Relaxed structures from a DFT study of cyclo[C(CHC)CHCHCHCH] adsorbed on Ru(0001) precovered with 3.9 O per nm²

They can include metastable forms and reference structures, such as a clean host or a free molecule. Learned potentials proposed many of the starting structures, and made any amorphous part.

A slab (C7H5O4Ru64), relaxed in rev-vdW-DF2 with the first 32 atoms held:
80
Lattice="10.8425 0 0 -5.4212 9.3898 0 0 0 22.5" pbc="T T F"
Ru 0 1.565 6
Ru 2.711 1.565 6
Ru 5.421 1.565 6
Ru 8.132 1.565 6
Ru -1.355 3.912 6
Ru 1.355 3.912 6
Ru 4.066 3.912 6
Ru 6.777 3.912 6
Ru -2.711 6.26 6
Ru 0 6.26 6
Ru 2.711 6.26 6
Ru 5.421 6.26 6
Ru -4.066 8.607 6
Ru -1.355 8.607 6
Ru 1.355 8.607 6
Ru 4.066 8.607 6
Ru 1.355 0.783 8.138
Ru 4.066 0.783 8.138
Ru 6.777 0.783 8.138
Ru 9.487 0.783 8.138
Ru 0 3.13 8.138
Ru 2.711 3.13 8.138
Ru 5.421 3.13 8.138
Ru 8.132 3.13 8.138
Ru -1.355 5.477 8.138
Ru 1.355 5.477 8.138
Ru 4.066 5.477 8.138
Ru 6.777 5.477 8.138
Ru -2.711 7.825 8.138
Ru 0 7.825 8.138
Ru 2.711 7.825 8.138
Ru 5.421 7.825 8.138
Ru 4.075 3.913 10.25
Ru 2.724 6.236 10.25
Ru 1.365 8.616 10.235
Ru 2.718 1.55 10.311
Ru 0.022 1.573 10.297
Ru 5.423 1.583 10.27
Ru 8.132 1.568 10.263
Ru -1.347 3.914 10.255
Ru 1.365 3.89 10.283
Ru 6.771 3.899 10.291
Ru -0.016 6.236 10.276
Ru -2.701 6.261 10.252
Ru 5.38 6.251 10.313
Ru -4.06 8.602 10.255
Ru -1.379 8.602 10.276
Ru 4.083 8.602 10.251
Ru 6.778 0.81 12.349
Ru 9.476 0.777 12.294
Ru -0.018 7.813 12.303
Ru 2.728 7.872 12.311
Ru 4.114 0.726 12.401
Ru 1.348 0.866 12.399
Ru 0.09 3.084 12.406
Ru 2.65 3.071 12.407
Ru 5.486 3.133 12.382
Ru 8.068 3.074 12.368
Ru -1.34 5.479 12.417
Ru 1.312 5.491 12.381
Ru 6.733 5.46 12.374
Ru -2.702 7.802 12.399
Ru 5.359 7.832 12.368
Ru 4.051 5.548 12.533
O -1.344 3.787 13.57
O 4.08 3.826 13.6
O -2.773 6.207 13.641
O -4.141 8.667 13.583
C 2.533 6.362 13.7
C 2.446 7.588 14.446
C 1.23 8.415 14.449
C 6.663 0.496 14.515
C -0.155 7.982 14.454
C -1.001 9.189 14.549
C 5.273 0.934 14.598
H 4.967 1.922 14.938
H -0.459 7.019 14.866
H -2.019 9.172 14.939
H 7.481 1.05 14.98
H 3.282 7.921 15.071

A slab (C7H5O4Ru64), relaxed in rev-vdW-DF2 with the first 32 atoms held:
80
Lattice="10.8425 0 0 -5.4212 9.3898 0 0 0 22.5" pbc="T T F"
Ru 0 1.565 6
Ru 2.711 1.565 6
Ru 5.421 1.565 6
Ru 8.132 1.565 6
Ru -1.355 3.912 6
Ru 1.355 3.912 6
Ru 4.066 3.912 6
Ru 6.777 3.912 6
Ru -2.711 6.26 6
Ru 0 6.26 6
Ru 2.711 6.26 6
Ru 5.421 6.26 6
Ru -4.066 8.607 6
Ru -1.355 8.607 6
Ru 1.355 8.607 6
Ru 4.066 8.607 6
Ru 1.355 0.783 8.138
Ru 4.066 0.783 8.138
Ru 6.777 0.783 8.138
Ru 9.487 0.783 8.138
Ru 0 3.13 8.138
Ru 2.711 3.13 8.138
Ru 5.421 3.13 8.138
Ru 8.132 3.13 8.138
Ru -1.355 5.477 8.138
Ru 1.355 5.477 8.138
Ru 4.066 5.477 8.138
Ru 6.777 5.477 8.138
Ru -2.711 7.825 8.138
Ru 0 7.825 8.138
Ru 2.711 7.825 8.138
Ru 5.421 7.825 8.138
Ru 1.362 8.616 10.241
Ru 2.713 1.544 10.328
Ru 0.018 1.57 10.273
Ru 5.426 1.58 10.27
Ru 8.133 1.571 10.268
Ru -1.342 3.91 10.256
Ru 1.36 3.886 10.295
Ru 4.066 3.909 10.25
Ru 6.767 3.897 10.276
Ru -0.009 6.24 10.256
Ru 2.726 6.239 10.252
Ru 5.38 6.248 10.29
Ru -2.694 6.262 10.274
Ru -4.059 8.609 10.258
Ru -1.368 8.601 10.259
Ru 4.085 8.6 10.263
Ru 6.75 5.476 12.3
Ru -0.042 7.796 12.305
Ru 2.733 7.882 12.317
Ru 4.113 0.728 12.403
Ru 6.8 0.817 12.355
Ru 9.472 0.778 12.356
Ru 2.683 3.092 12.397
Ru 5.477 3.126 12.38
Ru 8.038 3.13 12.369
Ru -1.371 5.531 12.362
Ru 1.321 5.487 12.377
Ru -2.676 7.763 12.357
Ru 5.388 7.775 12.368
Ru 1.37 0.82 12.458
Ru 0.05 3.139 12.46
Ru 4.045 5.551 12.536
O 4.091 3.834 13.611
O -1.446 3.969 13.577
O -4.051 8.504 13.585
O -0.089 1.518 13.679
C 2.535 6.36 13.703
C 1.249 8.418 14.449
C 6.686 0.498 14.518
C 2.458 7.586 14.451
C -0.14 7.986 14.452
C -0.984 9.199 14.538
C 5.298 0.941 14.589
H 4.993 1.93 14.929
H -0.436 7.033 14.893
H -1.999 9.187 14.936
H 7.509 1.05 14.978
H 3.299 7.922 15.068

A slab (C7H5O4Ru64), relaxed in rev-vdW-DF2 with the first 32 atoms held:
80
Lattice="10.8425 0 0 -5.4212 9.3898 0 0 0 22.5" pbc="T T F"
Ru 0 1.565 6
Ru 2.711 1.565 6
Ru 5.421 1.565 6
Ru 8.132 1.565 6
Ru -1.355 3.912 6
Ru 1.355 3.912 6
Ru 4.066 3.912 6
Ru 6.777 3.912 6
Ru -2.711 6.26 6
Ru 0 6.26 6
Ru 2.711 6.26 6
Ru 5.421 6.26 6
Ru -4.066 8.607 6
Ru -1.355 8.607 6
Ru 1.355 8.607 6
Ru 4.066 8.607 6
Ru 1.355 0.783 8.138
Ru 4.066 0.783 8.138
Ru 6.777 0.783 8.138
Ru 9.487 0.783 8.138
Ru 0 3.13 8.138
Ru 2.711 3.13 8.138
Ru 5.421 3.13 8.138
Ru 8.132 3.13 8.138
Ru -1.355 5.477 8.138
Ru 1.355 5.477 8.138
Ru 4.066 5.477 8.138
Ru 6.777 5.477 8.138
Ru -2.711 7.825 8.138
Ru 0 7.825 8.138
Ru 2.711 7.825 8.138
Ru 5.421 7.825 8.138
Ru -0.001 1.55 10.243
Ru 6.777 3.925 10.238
Ru 2.722 6.236 10.25
Ru 5.429 6.242 10.248
Ru 1.347 8.613 10.226
Ru 2.717 1.548 10.273
Ru 5.403 1.565 10.288
Ru 8.145 1.556 10.277
Ru -1.359 3.913 10.276
Ru 1.368 3.9 10.281
Ru 4.06 3.929 10.297
Ru -2.722 6.248 10.28
Ru 0.015 6.246 10.262
Ru -4.057 8.63 10.292
Ru -1.36 8.632 10.276
Ru 4.079 8.612 10.262
Ru 6.797 0.755 12.347
Ru -1.328 5.468 12.311
Ru -2.712 7.795 12.313
Ru -0.029 7.806 12.304
Ru 2.71 7.877 12.311
Ru 9.481 0.785 12.353
Ru 5.42 3.148 12.355
Ru 8.126 3.137 12.353
Ru -0.048 3.21 12.388
Ru 2.743 3.167 12.38
Ru 1.301 5.426 12.389
Ru 5.444 7.849 12.352
Ru 1.327 0.744 12.451
Ru 4.122 0.751 12.524
Ru 4.011 5.472 12.519
Ru 6.8 5.515 12.46
O -0.098 1.631 13.626
O 2.697 1.647 13.629
O 6.788 3.849 13.635
C 2.553 6.28 13.677
O 5.434 6.377 13.678
C 2.527 7.494 14.444
C 6.764 0.416 14.518
C -0.051 7.896 14.462
C 1.334 8.335 14.463
C 5.377 0.855 14.591
C -0.898 9.092 14.553
H -0.343 6.934 14.885
H 7.586 0.981 14.959
H 5.072 1.829 14.972
H 3.4 7.807 15.028
H -1.902 9.078 14.982

A slab (O4Ru64), relaxed in rev-vdW-DF2 with the first 32 atoms held:
68
Lattice="10.8425 0 0 -5.4212 9.3898 0 0 0 22.5" pbc="T T F"
Ru 0 1.565 6
Ru 2.711 1.565 6
Ru 5.421 1.565 6
Ru 8.132 1.565 6
Ru -1.355 3.912 6
Ru 1.355 3.912 6
Ru 4.066 3.912 6
Ru 6.777 3.912 6
Ru -2.711 6.26 6
Ru 0 6.26 6
Ru 2.711 6.26 6
Ru 5.421 6.26 6
Ru -4.066 8.607 6
Ru -1.355 8.607 6
Ru 1.355 8.607 6
Ru 4.066 8.607 6
Ru 1.355 0.783 8.138
Ru 4.066 0.783 8.138
Ru 6.777 0.783 8.138
Ru 9.487 0.783 8.138
Ru 0 3.13 8.138
Ru 2.711 3.13 8.138
Ru 5.421 3.13 8.138
Ru 8.132 3.13 8.138
Ru -1.355 5.477 8.138
Ru 1.355 5.477 8.138
Ru 4.066 5.477 8.138
Ru 6.777 5.477 8.138
Ru -2.711 7.825 8.138
Ru 0 7.825 8.138
Ru 2.711 7.825 8.138
Ru 5.421 7.825 8.138
Ru 4.075 3.91 10.234
Ru 0.017 1.57 10.292
Ru 2.697 1.576 10.291
Ru 5.432 1.573 10.276
Ru 8.121 1.565 10.27
Ru -1.345 3.917 10.252
Ru 1.361 3.892 10.293
Ru 6.774 3.895 10.305
Ru -2.691 6.267 10.262
Ru -0.019 6.26 10.279
Ru 2.729 6.258 10.273
Ru 5.403 6.263 10.302
Ru -4.05 8.6 10.251
Ru -1.363 8.592 10.278
Ru 1.363 8.605 10.272
Ru 4.064 8.594 10.268
Ru 4.095 0.737 12.31
Ru 6.754 0.802 12.333
Ru 9.444 0.755 12.306
Ru 1.334 5.524 12.309
Ru 0.022 7.841 12.329
Ru 2.724 7.795 12.332
Ru 1.353 0.873 12.393
Ru 0.083 3.077 12.394
Ru 2.64 3.089 12.4
Ru 5.505 3.087 12.392
Ru 8.067 3.058 12.387
Ru -1.332 5.517 12.437
Ru 6.753 5.467 12.377
Ru 4.068 5.566 12.391
Ru -2.66 7.827 12.439
Ru 5.324 7.805 12.388
O 4.073 3.912 13.525
O -1.326 3.802 13.555
O -2.777 6.219 13.649
O -4.146 8.676 13.556
